Relaxed crystal structures

La2FeMoO6 (P21/c), relaxed in r2SCAN+U:
{"group": "P2_1/n", "cell": {"a": 5.616, "b": 5.729, "c": 7.993, "beta": 89.79}, "sites": [["La", "4e", 0.9896, 0.0451, 0.2497], ["Fe", "2c", 0, 0.5, 0], ["Mo", "2b", 0.5, 0, 0], ["O", "4e", 0.0911, 0.4723, 0.2448], ["O", "4e", 0.7098, 0.2984, 0.0475], ["O", "4e", 0.1999, 0.2105, 0.9506]]}

SrLaMoTcO6 (Pc), relaxed in r2SCAN+U:
{"group": "Pn", "cell": {"a": 5.646, "b": 5.709, "c": 8.012, "beta": 89.88}, "sites": [["La", "2a", 0.994, 0.7907, 0.25], ["Sr", "2a", 0.0098, 0.7135, 0.7499], ["Tc", "2a", 0.0029, 0.2497, 0], ["Mo", "2a", 0.5029, 0.7483, -0.0005], ["O", "2a", 0.0748, 0.2264, 0.2441], ["O", "2a", 0.9174, 0.2669, 0.7553], ["O", "2a", 0.7226, 0.0392, 0.0383], ["O", "2a", 0.2911, 0.4512, 0.9571], ["O", "2a", 0.2119, 0.9704, 0.959], ["O", "2a", 0.8034, 0.5374, 0.0437]]}

BaLaMoTcO6 (Pc), relaxed in r2SCAN+U:
{"group": "Pn", "cell": {"a": 5.735, "b": 5.75, "c": 8.085, "beta": 89.8}, "sites": [["La", "2a", 0.997, 0.7824, 0.25], ["Ba", "2a", 0.0091, 0.7366, 0.75], ["Tc", "2a", 0.0085, 0.2503, -0.0001], ["Mo", "2a", 0.5083, 0.7465, 0], ["O", "2a", 0.0559, 0.2267, 0.2443], ["O", "2a", 0.9233, 0.2561, 0.7556], ["O", "2a", 0.7516, 0.0153, 0.03], ["O", "2a", 0.2864, 0.4602, 0.9589], ["O", "2a", 0.2413, 0.992, 0.9677], ["O", "2a", 0.7998, 0.5281, 0.0416]]}

Sr2OsMoO6 (P21/c), relaxed in r2SCAN+U:
{"group": "P2_1/n", "cell": {"a": 5.654, "b": 5.631, "c": 7.972, "beta": 89.9}, "sites": [["Sr", "4e", 0.9964, 0.0215, 0.2498], ["Os", "2c", 0, 0.5, 0], ["Mo", "2b", 0.5, 0, 0], ["O", "4e", 0.0576, 0.4931, 0.2428], ["O", "4e", 0.7301, 0.2842, 0.0297], ["O", "4e", 0.2148, 0.2291, 0.9698]]}

SrLaMoTcO6 (P21), relaxed in r2SCAN+U:
{"group": "P2_1", "cell": {"a": 5.706, "b": 5.655, "c": 8.004, "beta": 90.33}, "sites": [["La", "2a", 0.7898, 0.994, 0.2589], ["Sr", "2a", 0.7155, 0.008, 0.7489], ["Tc", "2a", 0.2508, 0.0025, 0.0006], ["Mo", "2a", 0.2513, 0.0017, 0.5], ["O", "2a", 0.2322, 0.07, 0.2427], ["O", "2a", 0.2635, 0.9216, 0.7579], ["O", "2a", 0.0219, 0.7296, 0.0406], ["O", "2a", 0.4696, 0.2833, 0.9579], ["O", "2a", 0.0487, 0.7015, 0.4649], ["O", "2a", 0.4426, 0.3102, 0.5416]]}

FeMoO3 (R-3), relaxed in r2SCANh:
{"group": "R-3", "cell": {"a": 5.03, "c": 14.685}, "sites": [["Fe", "6c", 0, 0, 0.3529], ["Mo", "6c", 0, 0, 0.1546], ["O", "18f", 0.3092, 0.9948, 0.2532]]}

Fe2Mo3O8 (P63mc), relaxed in r2SCANh:
{"group": "P6_3mc", "cell": {"a": 5.75, "c": 10.019}, "sites": [["Fe", "2b", "1/3", "2/3", 0.9513], ["Fe", "2b", "1/3", "2/3", 0.5133], ["Mo", "6c", 0.145, 0.855, 0.249], ["O", "2a", 0, 0, 0.3896], ["O", "2b", "1/3", "2/3", 0.1459], ["O", "6c", 0.4879, 0.5121, 0.363], ["O", "6c", 0.167, 0.833, 0.6331]]}

FeMoO3 (R32), relaxed in r2SCAN+U:
{"group": "R32", "cell": {"a": 5.139, "c": 29.054}, "sites": [["Fe", "6c", 0, 0, 0.0492], ["Mo", "6c", 0, 0, 0.2048], ["Fe", "6c", 0, 0, 0.3055], ["Mo", "6c", 0, 0, 0.4493], ["O", "9d", 0.6933, 0, 0], ["O", "18f", 0.3122, 0.0076, 0.2545], ["O", "9e", 0.6925, 0, 0.5]]}
